Relaxed structures: Fm-3m Mg2Sn(111) on Cmc21 Zn2PN3(100)

4 cells of Mg2Sn(111) on 3 of Zn2PN3(100), with [10-1] along [001]; the film is strained by +3.3% and −1.1% in the plane and −0.3% along its normal. The learned potential PET-MAD placed the film on the substrate, for up to three pairs of terminations. DFT then relaxed up to 6 Å on each side of the interface, with the rest of the substrate held and the rest of the film rigid, and the same atoms of each slab alone.

The interface (48 Mg, 72 N, 24 P, 24 Sn and 48 Zn atoms), relaxed in r2SCAN+rVV10:
216
Lattice="4.9199 0 0 0 16.3134 0 0 0 53.76" pbc="T T F"
N 1.987 1.644 7.001
N 4.447 3.795 7.002
N 1.987 7.082 7.001
N 4.447 9.233 7.002
N 1.987 12.519 7.001
N 4.447 14.67 7.002
Zn 0.092 1.952 7.088
Zn 2.554 3.486 7.09
Zn 0.092 7.389 7.088
Zn 2.554 8.924 7.09
Zn 0.092 12.827 7.088
Zn 2.554 14.362 7.09
N 4.109 0.652 8.371
P 2.394 0.882 8.352
P 4.854 4.558 8.352
N 1.65 4.788 8.372
N 4.109 6.09 8.371
P 2.394 6.32 8.352
P 4.854 9.996 8.352
N 1.65 10.226 8.372
N 4.109 11.527 8.371
P 2.394 11.757 8.352
P 4.854 15.434 8.352
N 1.65 15.664 8.372
N 1.997 1.648 9.73
N 4.457 3.79 9.729
N 1.997 7.086 9.73
N 4.457 9.228 9.729
N 1.997 12.524 9.73
N 4.457 14.666 9.729
Zn 0.005 1.855 9.953
Zn 2.465 3.583 9.953
Zn 0.005 7.292 9.953
Zn 2.465 9.021 9.953
Zn 0.005 12.73 9.953
Zn 2.465 14.459 9.953
Zn 2.457 0.866 11.502
Zn 4.915 4.571 11.503
Zn 2.457 6.304 11.502
Zn 4.915 10.009 11.503
Zn 2.457 11.742 11.502
Zn 4.915 15.446 11.503
N 4.45 1.066 11.707
N 1.99 4.371 11.707
N 4.45 6.504 11.707
N 1.99 9.809 11.707
N 4.45 11.942 11.707
N 1.99 15.247 11.707
P 4.857 1.851 13.051
N 1.639 2.075 13.051
N 4.099 3.363 13.051
P 2.397 3.587 13.051
P 4.857 7.289 13.051
N 1.639 7.513 13.051
N 4.099 8.8 13.051
P 2.397 9.025 13.051
P 4.857 12.727 13.051
N 1.639 12.951 13.051
N 4.099 14.238 13.051
P 2.397 14.462 13.051
N 4.45 1.066 14.394
N 1.99 4.371 14.394
N 4.45 6.504 14.394
N 1.99 9.809 14.394
N 4.45 11.942 14.394
N 1.99 15.247 14.394
Zn 2.459 0.865 14.584
Zn 4.919 4.572 14.584
Zn 2.459 6.303 14.584
Zn 4.919 10.01 14.584
Zn 2.459 11.741 14.584
Zn 4.919 15.448 14.584
Zn 4.919 1.853 16.171
Zn 2.459 3.584 16.171
Zn 4.919 7.291 16.171
Zn 2.459 9.022 16.171
Zn 4.919 12.729 16.171
Zn 2.459 14.46 16.171
N 1.99 1.652 16.361
N 4.45 3.785 16.361
N 1.99 7.09 16.361
N 4.45 9.223 16.361
N 1.99 12.528 16.361
N 4.45 14.661 16.361
N 4.099 0.644 17.705
P 2.397 0.868 17.705
P 4.857 4.57 17.705
N 1.639 4.794 17.705
N 4.099 6.081 17.705
P 2.397 6.306 17.705
P 4.857 10.008 17.705
N 1.639 10.232 17.705
N 4.099 11.519 17.705
P 2.397 11.744 17.705
P 4.857 15.445 17.705
N 1.639 15.67 17.705
N 1.991 1.665 19.038
N 4.452 3.773 19.035
N 1.99 7.104 19.046
N 4.446 14.641 19.049
N 4.452 9.239 19.066
N 1.983 12.522 19.063
Zn 4.916 1.846 19.21
Zn 2.464 3.607 19.231
Zn 2.461 14.439 19.249
Zn 0.002 7.303 19.252
Zn 2.454 9.04 19.257
Zn 4.914 12.709 19.276
Zn 2.478 0.756 20.705
Zn 0.036 4.634 20.774
Zn 4.912 10.05 20.847
N 4.471 0.916 20.924
Zn 2.477 6.348 20.853
Zn 2.445 11.803 20.886
Zn 4.916 15.319 20.873
N 1.985 4.441 20.988
N 4.442 6.511 21.035
N 2 9.892 21.014
N 4.434 12.007 21.106
N 1.988 15.149 21.081
N 4.132 3.303 21.984
N 1.641 2.064 22.145
P 4.866 1.87 22.162
P 2.515 3.555 22.206
N 1.655 7.563 22.244
P 0.006 7.293 22.35
P 2.376 9.039 22.338
N 4.086 8.795 22.356
P 4.803 12.702 22.524
P 2.35 14.433 22.49
N 1.596 12.927 22.56
N 4.06 14.246 22.582
Zn 2.482 0.831 23.432
N 4.387 1.288 23.607
N 2.417 4.058 23.734
N 1.91 9.697 23.746
N 4.811 6.606 23.819
N 4.365 11.837 23.812
N 1.893 15.339 23.772
Zn 4.803 9.877 23.918
Zn 4.839 15.674 24.04
Zn 2.336 11.65 24.096
Zn 0.892 5.024 24.411
Zn 3.361 5.661 24.667
Mg 1.556 7.944 24.941
Mg 3.846 2.864 24.96
Mg 2.152 15.347 25.811
Mg 4.572 11.757 25.851
Sn 4.304 8.91 26.575
Sn 4.531 0.5 26.68
Sn 2.015 4.77 26.805
Sn 2.082 12.762 26.759
Mg 2.036 1.903 27.549
Mg 4.526 6.225 27.567
Mg 1.902 10.018 27.644
Mg 4.529 14.158 27.732
Mg 4.448 8.824 29.529
Mg 4.466 0.575 29.595
Mg 2.024 12.79 29.642
Mg 2.005 4.711 29.664
Sn 2.006 1.941 30.571
Sn 4.466 6.019 30.571
Sn 2.006 10.097 30.571
Sn 4.466 14.176 30.571
Mg 4.465 3.287 31.535
Mg 2.006 7.365 31.535
Mg 4.465 11.444 31.535
Mg 2.006 15.522 31.535
Mg 2.008 1.954 33.483
Mg 4.468 6.032 33.483
Mg 2.008 10.11 33.483
Mg 4.468 14.189 33.483
Sn 4.466 3.3 34.449
Sn 2.006 7.378 34.449
Sn 4.466 11.457 34.449
Sn 2.006 15.535 34.449
Mg 4.465 0.568 35.413
Mg 2.006 4.647 35.413
Mg 4.465 8.725 35.413
Mg 2.006 12.803 35.413
Mg 4.468 3.313 37.361
Mg 2.008 7.391 37.361
Mg 4.468 11.47 37.361
Mg 2.008 15.548 37.361
Sn 4.466 0.581 38.326
Sn 2.006 4.66 38.326
Sn 4.466 8.738 38.326
Sn 2.006 12.816 38.326
Mg 2.006 1.928 39.29
Mg 4.465 6.006 39.29
Mg 2.006 10.084 39.29
Mg 4.465 14.163 39.29
Mg 4.468 0.594 41.239
Mg 2.008 4.672 41.239
Mg 4.468 8.751 41.239
Mg 2.008 12.829 41.239
Sn 2.006 1.941 42.204
Sn 4.466 6.019 42.204
Sn 2.006 10.097 42.204
Sn 4.466 14.176 42.204
Mg 4.468 3.281 43.202
Mg 2.008 7.359 43.202
Mg 4.468 11.438 43.202
Mg 2.008 15.516 43.202
Mg 2.01 1.936 45.088
Mg 4.47 6.015 45.088
Mg 2.01 10.093 45.088
Mg 4.47 14.171 45.088
Sn 4.462 3.294 46.172
Sn 2.002 7.372 46.172
Sn 4.462 11.45 46.172
Sn 2.002 15.529 46.172
Mg 4.463 0.556 46.792
Mg 2.003 4.634 46.792
Mg 4.463 8.713 46.792
Mg 2.003 12.791 46.792

The strained slab of Fm-3m Mg2Sn(111) alone (48 Mg and 24 Sn atoms), relaxed in r2SCAN+rVV10:
72
Lattice="4.9199 0 0 0 16.3134 0 0 0 34.56" pbc="T T F"
Mg 4.499 3.338 6.879
Mg 2.039 7.417 6.874
Mg 4.499 11.495 6.874
Mg 2.038 15.574 6.873
Sn 4.495 0.603 7.497
Sn 2.035 4.68 7.501
Sn 4.495 8.759 7.498
Sn 2.036 12.836 7.499
Mg 2.038 1.958 8.581
Mg 4.498 6.039 8.582
Mg 2.039 10.114 8.58
Mg 4.498 14.195 8.582
Mg 4.5 0.618 10.462
Mg 2.039 4.697 10.463
Mg 4.5 8.775 10.464
Mg 2.04 12.854 10.463
Sn 2.035 1.959 11.466
Sn 4.495 6.038 11.466
Sn 2.035 10.116 11.466
Sn 4.495 14.194 11.466
Mg 4.495 3.306 12.43
Mg 2.035 7.384 12.43
Mg 4.495 11.463 12.43
Mg 2.035 15.541 12.43
Mg 2.037 1.972 14.378
Mg 4.497 6.051 14.378
Mg 2.037 10.129 14.378
Mg 4.497 14.207 14.378
Sn 4.495 3.319 15.344
Sn 2.035 7.397 15.344
Sn 4.495 11.475 15.344
Sn 2.035 15.554 15.344
Mg 4.495 0.587 16.308
Mg 2.035 4.665 16.308
Mg 4.495 8.744 16.308
Mg 2.035 12.822 16.308
Mg 4.497 3.332 18.256
Mg 2.037 7.41 18.256
Mg 4.497 11.488 18.256
Mg 2.037 15.567 18.256
Sn 4.495 0.6 19.222
Sn 2.035 4.678 19.222
Sn 4.495 8.757 19.222
Sn 2.035 12.835 19.222
Mg 2.035 1.946 20.186
Mg 4.495 6.025 20.186
Mg 2.035 10.103 20.186
Mg 4.495 14.181 20.186
Mg 4.497 0.613 22.134
Mg 2.037 4.691 22.134
Mg 4.497 8.77 22.134
Mg 2.037 12.848 22.134
Sn 2.035 1.959 23.099
Sn 4.495 6.038 23.099
Sn 2.035 10.116 23.099
Sn 4.495 14.194 23.099
Mg 4.498 3.3 24.097
Mg 2.038 7.378 24.097
Mg 4.498 11.457 24.097
Mg 2.038 15.535 24.097
Mg 2.039 1.955 25.983
Mg 4.499 6.033 25.983
Mg 2.039 10.112 25.983
Mg 4.499 14.19 25.983
Sn 4.491 3.312 27.068
Sn 2.031 7.391 27.068
Sn 4.491 11.469 27.068
Sn 2.031 15.547 27.068
Mg 4.492 0.575 27.687
Mg 2.033 4.653 27.687
Mg 4.492 8.731 27.687
Mg 2.033 12.81 27.687
